Relaxed structures: Pm-3n Cr3Si(110) on Pbam Bi2Al4O9(010)

3 cells of Cr3Si(110) on 2 of Bi2Al4O9(010), with [1-11] along [100]; the film is strained by +3.8% and −0.5% in the plane and −0.6% along its normal. The learned potential PET-MAD placed the film on the substrate, for up to three pairs of terminations. DFT then relaxed up to 6 Å on each side of the interface, with the rest of the substrate held and the rest of the film rigid, and the same atoms of each slab alone.

The interface (40 Al, 20 Bi, 72 Cr, 90 O and 24 Si atoms), relaxed in r2SCAN+rVV10:
246
Lattice="0 7.6954 0 -11.3532 0 0 0 0 48" pbc="T T F"
Bi -5.781 1.95 6.852
Bi -0.104 1.95 6.852
O -9.682 2.85 7.098
O -4.005 2.85 7.098
O -6.915 3.17 8.025
O -1.239 3.17 8.025
Al -8.535 2.617 8.383
Al -2.858 2.617 8.383
O -11.284 0.734 8.609
O -5.607 0.734 8.609
O -8.466 0.828 8.671
O -2.789 0.828 8.671
Al -9.864 7.62 9.537
Al -7.089 7.638 9.546
Al -4.187 7.62 9.537
Al -1.412 7.638 9.546
O -9.002 3.442 9.854
O -3.326 3.442 9.854
O -8.489 6.432 9.915
O -2.812 6.432 9.915
O -11.327 6.534 9.998
O -5.65 6.534 9.998
Bi -11.226 2.687 10.74
Bi -5.549 2.687 10.74
Al -8.586 4.877 10.755
Al -2.91 4.877 10.755
O -9.907 0.922 11.092
O -7.085 0.934 11.083
O -4.23 0.922 11.092
O -1.408 0.934 11.083
O -7.122 4.781 11.781
O -1.446 4.781 11.781
O -9.967 4.856 11.873
O -4.29 4.856 11.873
Bi -5.738 6.415 12.14
Bi -0.061 6.415 12.14
Al -8.485 1.151 12.167
Al -2.809 1.151 12.167
O -8.523 2.782 12.793
O -2.846 2.782 12.793
O -5.677 2.746 12.928
O 0 2.746 12.928
O -8.515 0 13.482
O -2.838 0 13.482
Al -9.876 3.848 13.482
Al -7.154 3.848 13.482
Al -4.199 3.848 13.482
Al -1.477 3.848 13.482
O -5.677 4.949 14.036
O 0 4.949 14.036
O -8.515 4.905 14.188
O -2.838 4.905 14.188
Bi -5.677 1.285 14.819
Bi 0 1.285 14.819
Al -8.515 6.551 14.795
Al -2.838 6.551 14.795
O -9.932 2.874 15.152
O -7.098 2.874 15.152
O -4.256 2.874 15.152
O -1.421 2.874 15.152
O -9.932 6.722 15.863
O -7.098 6.722 15.863
O -4.256 6.722 15.863
O -1.421 6.722 15.863
Al -8.515 2.703 16.219
Al -2.838 2.703 16.219
Bi -5.677 5.132 16.195
Bi 0 5.132 16.195
O -8.515 1.058 16.827
O -2.838 1.058 16.827
O -5.677 1.102 16.978
O 0 1.102 16.978
Al -9.876 0 17.533
Al -7.154 0 17.533
Al -4.199 0 17.533
Al -1.477 0 17.533
O -8.515 3.848 17.533
O -2.838 3.848 17.533
O -5.677 6.594 18.087
O 0 6.594 18.087
O -8.515 6.638 18.239
O -2.838 6.638 18.239
Al -8.515 4.992 18.846
Al -2.838 4.992 18.846
Bi -5.677 2.563 18.87
Bi 0 2.563 18.87
O -9.932 0.974 19.203
O -7.098 0.974 19.203
O -4.256 0.974 19.203
O -1.421 0.974 19.203
O -9.932 4.821 19.914
O -7.098 4.821 19.914
O -4.256 4.821 19.914
O -1.421 4.821 19.914
Bi -5.677 6.411 20.246
Bi 0 6.411 20.246
Al -8.515 1.145 20.27
Al -2.838 1.145 20.27
O -8.515 2.79 20.878
O -2.838 2.79 20.878
O -5.677 2.746 21.029
O 0 2.746 21.029
O -8.515 0 21.584
O -2.838 0 21.584
Al -9.876 3.848 21.584
Al -7.154 3.848 21.584
Al -4.199 3.848 21.584
Al -1.477 3.848 21.584
O -11.344 4.948 22.145
O -5.656 4.929 22.194
O -8.492 4.911 22.268
O -2.859 4.89 22.277
Al -8.455 6.537 22.884
Al -2.836 6.531 22.862
Bi -11.324 1.336 22.956
Bi -5.792 1.279 22.954
O -4.304 2.786 23.187
O -9.897 2.906 23.278
O -1.45 2.877 23.259
O -7.116 2.943 23.355
O -4.261 6.733 23.947
O -9.871 6.764 23.912
O -1.393 6.758 23.857
O -7.072 6.707 24.021
Al -2.9 2.752 24.272
Bi -5.573 4.97 24.32
Bi -11.262 5.133 24.382
Al -8.556 2.84 24.47
O -5.671 1.063 25.11
O -11.315 1.181 25.112
O -8.487 1.202 25.148
O -2.807 1.201 25.113
O -3.367 4.169 25.18
Al -1.362 7.694 25.429
Al -9.897 0.007 25.513
Al -4.168 0.026 25.499
Al -7.126 0.005 25.564
O -8.711 4.103 25.674
O -11.298 6.656 26.082
O -2.751 6.74 26.204
O -8.506 6.814 26.375
Al -2.807 5.016 26.572
O -5.473 6.906 26.642
O -1.363 4.175 27.078
Al -8.648 5.174 27.061
O -4.078 5.122 27.837
O -7.128 5.249 28.062
Si -5.038 6.442 28.238
Bi -5.034 2.177 28.272
O -9.852 5.11 28.404
Bi -1.15 7.343 28.476
Si -1.148 3.57 28.601
Si -8.762 0.984 28.852
Cr -10.062 6.681 29.45
Cr -2.548 1.731 29.495
Cr -10.988 1.757 29.492
Cr -6.646 4.177 29.5
Cr -3.382 4.28 29.534
Cr -7.308 6.68 29.492
Cr -10.554 4.225 30.053
Cr -4.956 0.154 30.188
Cr -6.896 1.591 30.3
Cr -8.7 2.893 30.371
Cr -1.178 5.379 30.358
Cr -3.075 6.716 30.371
Cr -4.464 2.926 30.926
Cr -5.478 5.394 30.917
Cr -0.612 0.406 31.028
Cr -1.656 2.867 31.036
Cr -8.197 5.5 31.033
Cr -9.207 0.256 31.077
Si -3.076 0.972 31.772
Si -10.61 2.284 31.819
Si -10.619 6.079 31.78
Si -6.816 7.377 31.826
Si -6.802 3.524 31.853
Si -3.079 4.782 31.861
Cr -8.25 1.609 32.63
Cr -5.403 1.599 32.583
Cr -9.202 4.167 32.597
Cr -0.676 4.184 32.631
Cr -4.47 6.712 32.597
Cr -1.625 6.741 32.604
Cr -10.612 0.318 33.384
Cr -1.152 1.595 33.372
Cr -3.032 2.865 33.383
Cr -4.935 4.164 33.379
Cr -6.833 5.455 33.389
Cr -8.728 6.736 33.388
Cr -3.528 0.309 34.142
Cr -6.342 0.338 34.156
Cr -10.125 2.901 34.166
Cr -7.304 2.874 34.173
Cr -11.088 5.45 34.154
Cr -2.552 5.47 34.171
Si -8.719 0.959 34.961
Si -4.934 2.241 34.959
Si -1.15 3.524 34.961
Si -8.719 4.806 34.959
Si -4.934 6.089 34.961
Si -1.15 7.371 34.959
Cr -11.081 1.599 35.738
Cr -2.572 1.601 35.739
Cr -6.357 4.166 35.739
Cr -3.512 4.165 35.738
Cr -10.141 6.731 35.739
Cr -7.296 6.73 35.738
Cr -4.929 0.313 36.528
Cr -6.829 1.603 36.51
Cr -8.713 2.878 36.528
Cr -10.613 4.169 36.51
Cr -1.144 5.444 36.528
Cr -3.044 6.734 36.51
Cr -9.185 0.325 37.335
Cr -0.666 0.335 37.281
Cr -4.451 2.9 37.281
Cr -1.617 2.89 37.335
Cr -8.235 5.465 37.281
Cr -5.401 5.455 37.335
Si -10.61 2.26 38.045
Si -3.041 4.825 38.045
Si -6.826 7.39 38.045
Si -3.048 0.95 38.05
Si -6.833 3.515 38.05
Si -10.617 6.08 38.05
Cr -5.449 1.543 38.896
Cr -9.233 4.108 38.896
Cr -1.664 6.673 38.896
Cr -8.225 1.638 39.034
Cr -0.656 4.203 39.034
Cr -4.441 6.769 39.034
Cr -10.671 0.334 39.572
Cr -1.112 1.569 39.562
Cr -3.102 2.899 39.572
Cr -4.897 4.134 39.562
Cr -6.887 5.464 39.572
Cr -8.681 6.699 39.562
Cr -6.146 0.193 40.315
Cr -9.931 2.758 40.315
Cr -2.362 5.323 40.315
Cr -3.317 0.491 40.403
Cr -7.102 3.056 40.403
Cr -10.886 5.621 40.403
Si -4.889 2.227 41.168
Si -8.673 4.792 41.168
Si -1.104 7.357 41.168

The strained slab of Pm-3n Cr3Si(110) alone (72 Cr and 24 Si atoms), relaxed in r2SCAN+rVV10:
96
Lattice="0 7.6954 0 -11.3532 0 0 0 0 25.6" pbc="T T F"
Si -8.68 0.919 6.59
Si -1.111 3.484 6.59
Si -4.896 6.049 6.59
Cr -10.888 1.748 7.336
Cr -3.319 4.313 7.336
Cr -7.104 6.878 7.336
Cr -2.466 1.528 7.389
Cr -6.252 4.094 7.389
Cr -10.035 6.659 7.389
Cr -4.855 0.267 8.178
Cr -6.862 1.595 8.163
Cr -8.639 2.832 8.178
Cr -10.646 4.16 8.163
Cr -1.071 5.397 8.178
Cr -3.078 6.725 8.163
Cr -0.618 0.344 8.685
Cr -4.402 2.909 8.685
Cr -8.186 5.475 8.685
Cr -9.197 0.238 8.857
Cr -1.628 2.803 8.857
Cr -5.412 5.368 8.857
Si -3.003 0.955 9.682
Si -10.576 2.217 9.687
Si -6.787 3.52 9.682
Si -3.007 4.782 9.687
Si -10.572 6.085 9.682
Si -6.791 7.348 9.687
Cr -5.352 1.6 10.417
Cr -9.136 4.165 10.417
Cr -1.567 6.73 10.417
Cr -8.208 1.585 10.467
Cr -0.639 4.15 10.467
Cr -4.423 6.715 10.467
Cr -10.571 0.306 11.233
Cr -1.101 1.583 11.221
Cr -3.002 2.871 11.233
Cr -4.886 4.148 11.221
Cr -6.786 5.436 11.234
Cr -8.67 6.714 11.221
Cr -6.284 0.337 12.004
Cr -3.478 0.292 12.011
Cr -10.069 2.902 12.004
Cr -7.262 2.857 12.011
Cr -11.047 5.423 12.011
Cr -2.5 5.467 12.004
Si -8.671 0.949 12.8
Si -4.887 2.231 12.799
Si -1.103 3.514 12.8
Si -8.671 4.796 12.799
Si -4.887 6.079 12.8
Si -1.102 7.361 12.799
Cr -11.033 1.589 13.577
Cr -2.525 1.59 13.578
Cr -6.309 4.156 13.578
Cr -3.465 4.154 13.577
Cr -10.094 6.721 13.578
Cr -7.249 6.72 13.577
Cr -6.781 1.593 14.349
Cr -10.566 4.159 14.349
Cr -2.997 6.724 14.349
Cr -4.881 0.303 14.367
Cr -8.666 2.868 14.367
Cr -1.097 5.433 14.367
Cr -0.619 0.325 15.12
Cr -4.404 2.89 15.12
Cr -8.188 5.455 15.12
Cr -9.138 0.315 15.174
Cr -1.569 2.88 15.174
Cr -5.354 5.445 15.174
Si -3.001 0.94 15.889
Si -10.563 2.25 15.884
Si -6.785 3.505 15.889
Si -2.994 4.815 15.884
Si -10.57 6.07 15.889
Si -6.779 7.38 15.884
Cr -5.401 1.533 16.735
Cr -9.186 4.098 16.735
Cr -1.617 6.663 16.735
Cr -8.178 1.628 16.873
Cr -0.609 4.193 16.873
Cr -4.394 6.758 16.873
Cr -10.624 0.324 17.41
Cr -1.065 1.559 17.401
Cr -3.055 2.889 17.41
Cr -4.85 4.124 17.401
Cr -6.839 5.454 17.41
Cr -8.634 6.689 17.401
Cr -6.099 0.183 18.154
Cr -3.27 0.481 18.242
Cr -9.883 2.748 18.154
Cr -7.054 3.046 18.242
Cr -2.315 5.313 18.154
Cr -10.839 5.611 18.242
Si -4.842 2.217 19.007
Si -8.626 4.782 19.007
Si -1.057 7.347 19.007

The interface (40 Al, 20 Bi, 72 Cr, 90 O and 24 Si atoms), relaxed in r2SCAN+rVV10:
246
Lattice="0 7.6954 0 -11.3532 0 0 0 0 48" pbc="T T F"
Bi -5.781 1.95 6.894
Bi -0.104 1.95 6.894
O -9.682 2.85 7.14
O -4.005 2.85 7.14
O -6.915 3.17 8.067
O -1.239 3.17 8.067
Al -8.535 2.617 8.425
Al -2.858 2.617 8.425
O -11.284 0.734 8.651
O -5.607 0.734 8.651
O -8.466 0.828 8.713
O -2.789 0.828 8.713
Al -9.864 7.62 9.579
Al -7.089 7.638 9.588
Al -4.187 7.62 9.579
Al -1.412 7.638 9.588
O -9.002 3.442 9.896
O -3.326 3.442 9.896
O -8.489 6.432 9.957
O -2.812 6.432 9.957
O -11.327 6.534 10.04
O -5.65 6.534 10.04
Bi -11.226 2.687 10.782
Bi -5.549 2.687 10.782
Al -8.586 4.877 10.797
Al -2.91 4.877 10.797
O -9.907 0.922 11.134
O -7.085 0.934 11.125
O -4.23 0.922 11.134
O -1.408 0.934 11.125
O -7.122 4.781 11.823
O -1.446 4.781 11.823
O -9.967 4.856 11.915
O -4.29 4.856 11.915
Al -8.485 1.151 12.209
Al -2.809 1.151 12.209
Bi -5.738 6.415 12.182
Bi -0.061 6.415 12.182
O -8.523 2.782 12.835
O -2.846 2.782 12.835
O -5.677 2.746 12.97
O 0 2.746 12.97
O -8.515 0 13.524
O -2.838 0 13.524
Al -9.876 3.848 13.524
Al -7.154 3.848 13.524
Al -4.199 3.848 13.524
Al -1.477 3.848 13.524
O -5.677 4.949 14.078
O 0 4.949 14.078
O -8.515 4.905 14.23
O -2.838 4.905 14.23
Al -8.515 6.551 14.837
Al -2.838 6.551 14.837
Bi -5.677 1.285 14.861
Bi 0 1.285 14.861
O -9.932 2.874 15.194
O -7.098 2.874 15.194
O -4.256 2.874 15.194
O -1.421 2.874 15.194
O -9.932 6.722 15.905
O -7.098 6.722 15.905
O -4.256 6.722 15.905
O -1.421 6.722 15.905
Bi -5.677 5.132 16.237
Bi 0 5.132 16.237
Al -8.515 2.703 16.262
Al -2.838 2.703 16.262
O -8.515 1.058 16.869
O -2.838 1.058 16.869
O -5.677 1.102 17.02
O 0 1.102 17.02
Al -9.876 0 17.575
Al -7.154 0 17.575
Al -4.199 0 17.575
Al -1.477 0 17.575
O -8.515 3.848 17.575
O -2.838 3.848 17.575
O -5.677 6.594 18.129
O 0 6.594 18.129
O -8.515 6.638 18.281
O -2.838 6.638 18.281
Bi -5.677 2.563 18.912
Bi 0 2.563 18.912
Al -8.515 4.992 18.888
Al -2.838 4.992 18.888
O -9.932 0.974 19.245
O -7.098 0.974 19.245
O -4.256 0.974 19.245
O -1.421 0.974 19.245
O -9.932 4.821 19.956
O -7.098 4.821 19.956
O -4.256 4.821 19.956
O -1.421 4.821 19.956
Al -8.515 1.145 20.312
Al -2.838 1.145 20.312
Bi -5.677 6.411 20.288
Bi 0 6.411 20.288
O -8.515 2.79 20.92
O -2.838 2.79 20.92
O -5.677 2.746 21.071
O 0 2.746 21.071
O -8.515 0 21.625
O -2.838 0 21.625
Al -9.876 3.848 21.625
Al -7.154 3.848 21.625
Al -4.199 3.848 21.625
Al -1.477 3.848 21.625
O -5.666 4.946 22.199
O -0.005 4.935 22.209
O -8.519 4.892 22.303
O -2.835 4.892 22.314
Al -8.499 6.52 22.888
Al -2.833 6.527 22.891
Bi -5.716 1.308 22.986
Bi 0.001 1.364 23.048
O -4.253 2.83 23.257
O -7.127 2.887 23.325
O -9.912 2.929 23.388
O -1.444 2.917 23.362
O -9.929 6.681 23.941
O -7.111 6.704 23.965
O -1.437 6.705 23.987
O -4.224 6.752 23.953
Al -2.908 2.78 24.41
Bi -5.604 5.092 24.415
Bi -0.014 5.071 24.37
Al -8.478 2.766 24.49
O -8.511 1.112 25.136
O -11.348 1.108 25.202
O -5.673 1.157 25.154
O -2.826 1.178 25.178
O -3.184 4.16 25.445
Al -9.9 7.627 25.492
Al -7.081 7.633 25.538
Al -4.244 7.683 25.542
Al -1.446 7.652 25.562
O -8.378 3.952 25.785
O -11.335 6.628 26.23
O -5.633 6.652 26.167
O -8.545 6.728 26.389
O -2.837 6.815 26.464
Al -3.032 5.11 26.889
Al -8.303 5.107 27.053
O -1.646 4.425 27.794
O -4.388 4.948 28.063
O -6.936 5.592 28.158
Bi -6.537 1.209 28.352
Bi -10.838 7.48 28.433
O -9.219 4.883 28.704
Cr -5.462 6.255 29.212
Cr -1.371 4.257 29.446
Cr -7.995 6.298 29.457
Cr -9.04 1.578 29.596
Cr -0.997 1.613 29.615
Cr -4.377 3.966 29.565
Cr -10.521 5.283 30.246
Cr -8.549 3.991 30.341
Cr -2.938 0.219 30.404
Cr -4.684 1.436 30.362
Cr -1.034 6.577 30.418
Cr -6.709 2.827 30.487
Cr -11.002 2.758 30.939
Cr -7.186 0.166 30.971
Cr -9.938 0.29 31.013
Cr -2.45 2.811 30.984
Cr -6.193 5.297 30.978
Cr -3.397 5.284 30.977
Si -8.598 5.979 31.808
Si -4.853 7.197 31.762
Si -1.006 0.86 31.874
Si -8.589 2.112 31.892
Si -4.776 3.402 31.897
Si -1.032 4.654 31.873
Cr -6.23 1.446 32.61
Cr -3.379 1.469 32.627
Cr -10.008 4.032 32.591
Cr -10.959 6.597 32.606
Cr -2.463 6.61 32.626
Cr -7.171 4.041 32.652
Cr -8.585 0.178 33.414
Cr -10.48 1.474 33.398
Cr -1.02 2.763 33.427
Cr -2.913 4.052 33.409
Cr -4.817 5.336 33.404
Cr -6.711 6.602 33.388
Cr -4.33 0.195 34.167
Cr -1.51 0.175 34.186
Cr -5.28 2.741 34.199
Cr -8.099 2.774 34.197
Cr -9.075 5.318 34.169
Cr -0.542 5.344 34.185
Si -6.698 0.833 34.98
Si -2.914 2.115 34.978
Si -10.483 3.398 34.98
Si -6.698 4.68 34.978
Si -2.914 5.964 34.98
Si -10.483 7.245 34.978
Cr -9.06 1.474 35.757
Cr -0.552 1.475 35.758
Cr -4.337 4.04 35.758
Cr -1.492 4.039 35.757
Cr -8.121 6.605 35.758
Cr -5.276 6.604 35.757
Cr -2.913 0.192 36.54
Cr -4.806 1.475 36.527
Cr -6.698 2.757 36.54
Cr -8.591 4.04 36.527
Cr -10.482 5.322 36.54
Cr -1.022 6.605 36.527
Cr -10.008 0.201 37.33
Cr -7.173 0.182 37.33
Cr -10.958 2.747 37.33
Cr -2.439 2.766 37.33
Cr -6.223 5.331 37.33
Cr -3.389 5.312 37.33
Si -1.021 0.833 38.101
Si -8.591 2.116 38.1
Si -4.805 3.398 38.101
Si -1.023 4.681 38.1
Si -8.589 5.964 38.101
Si -4.807 7.247 38.1
Cr -3.422 1.421 38.883
Cr -6.191 1.53 38.886
Cr -7.206 3.986 38.883
Cr -9.975 4.095 38.886
Cr -10.99 6.551 38.883
Cr -2.406 6.66 38.886
Cr -10.483 1.476 39.629
Cr -2.914 4.041 39.629
Cr -6.698 6.606 39.629
Cr -8.585 0.192 39.654
Cr -1.016 2.757 39.654
Cr -4.8 5.322 39.654
Cr -4.362 0.154 40.468
Cr -1.46 0.227 40.467
Cr -8.146 2.719 40.468
Cr -5.245 2.792 40.467
Cr -0.577 5.284 40.468
Cr -9.029 5.357 40.467
Si -6.674 0.846 41.129
Si -2.928 2.102 41.125
Si -10.458 3.411 41.129
Si -6.712 4.667 41.125
Si -2.89 5.976 41.129
Si -10.497 7.232 41.125

The strained slab of Pm-3n Cr3Si(110) alone (72 Cr and 24 Si atoms), relaxed in r2SCAN+rVV10:
96
Lattice="0 7.6954 0 -11.3532 0 0 0 0 25.6" pbc="T T F"
Cr -8.932 1.509 7.026
Cr -0.597 1.451 7.018
Cr -4.395 4.037 7.019
Cr -1.391 4.102 7.03
Cr -8.163 6.613 7.02
Cr -5.246 6.685 7.028
Cr -2.836 0.173 7.821
Cr -4.871 1.524 7.826
Cr -6.627 2.729 7.836
Cr -8.664 4.08 7.819
Cr -10.408 5.287 7.827
Cr -1.095 6.652 7.822
Cr -7.183 0.172 8.346
Cr -10.979 2.723 8.333
Cr -2.382 2.816 8.345
Cr -3.418 5.292 8.323
Cr -9.957 0.234 8.357
Cr -6.177 5.377 8.36
Si -0.991 0.863 9.327
Si -8.578 2.117 9.31
Si -4.773 3.428 9.327
Si -1.004 4.687 9.313
Si -8.556 5.993 9.322
Si -4.782 7.252 9.309
Cr -3.355 1.503 10.035
Cr -7.143 4.062 10.037
Cr -10.922 6.634 10.034
Cr -6.218 1.472 10.066
Cr -10.005 4.035 10.061
Cr -2.436 6.6 10.06
Cr -10.46 1.492 10.833
Cr -2.891 4.059 10.832
Cr -6.675 6.624 10.833
Cr -8.574 0.21 10.858
Cr -1.005 2.776 10.854
Cr -4.791 5.343 10.854
Cr -4.297 0.231 11.621
Cr -1.498 0.18 11.625
Cr -5.283 2.747 11.628
Cr -8.082 2.794 11.622
Cr -9.067 5.31 11.626
Cr -0.514 5.359 11.624
Si -6.681 0.849 12.414
Si -2.896 2.131 12.413
Si -10.465 3.414 12.414
Si -6.681 4.696 12.413
Si -2.896 5.979 12.414
Si -10.465 7.261 12.413
Cr -9.043 1.49 13.192
Cr -0.534 1.491 13.193
Cr -4.319 4.056 13.193
Cr -1.474 4.055 13.192
Cr -8.103 6.621 13.193
Cr -5.258 6.62 13.192
Cr -2.896 0.207 13.975
Cr -4.789 1.49 13.961
Cr -6.68 2.772 13.975
Cr -8.573 4.055 13.961
Cr -10.465 5.337 13.975
Cr -1.004 6.62 13.961
Cr -9.99 0.216 14.765
Cr -7.156 0.197 14.765
Cr -10.94 2.762 14.765
Cr -2.421 2.781 14.765
Cr -6.206 5.346 14.765
Cr -3.371 5.328 14.765
Si -1.003 0.849 15.535
Si -8.574 2.132 15.535
Si -4.787 3.414 15.535
Si -1.005 4.697 15.535
Si -8.572 5.979 15.535
Si -4.79 7.262 15.535
Cr -3.404 1.436 16.318
Cr -6.173 1.546 16.321
Cr -7.188 4.002 16.318
Cr -9.957 4.111 16.321
Cr -10.973 6.567 16.318
Cr -2.389 6.676 16.321
Cr -8.567 0.208 17.089
Cr -10.465 1.492 17.064
Cr -0.998 2.773 17.089
Cr -2.896 4.057 17.064
Cr -4.783 5.338 17.089
Cr -6.681 6.622 17.064
Cr -4.344 0.169 17.903
Cr -1.442 0.243 17.901
Cr -8.129 2.734 17.903
Cr -5.227 2.808 17.901
Cr -0.56 5.299 17.903
Cr -9.011 5.373 17.901
Si -6.656 0.861 18.564
Si -2.91 2.117 18.56
Si -10.441 3.426 18.564
Si -6.695 4.682 18.56
Si -2.872 5.992 18.564
Si -10.479 7.247 18.56
